Relaxed point defects in YNi2P2 (I4/mmm)

Each is one defect in a periodic cell, named by the atoms that it adds and removes. Nearby atoms may have rearranged, and its site needn't be the most stable one. Unless it was free, the lattice is the bulk crystal's, which may come from another functional.

One interstitial H atom (HNi4P4Y2), relaxed in r2SCAN with the lattice free:
11
Lattice="1.9548 -1.9846 -4.6158 -1.9547 1.9845 -4.6159 3.9068 3.9662 0" pbc="T T T"
P 1.947 2.047 -8.062
Ni 1.939 0.07 -6.878
Ni 3.893 2.053 -6.877
P -0.019 0.178 -5.8
H 3.893 2.053 -5.344
Y 1.975 -1.917 -4.587
Y 1.904 2.057 -4.587
P -0.023 0.077 -3.446
Ni 1.939 0.07 -2.35
Ni 3.893 2.053 -2.277
P 1.943 1.946 -1.184
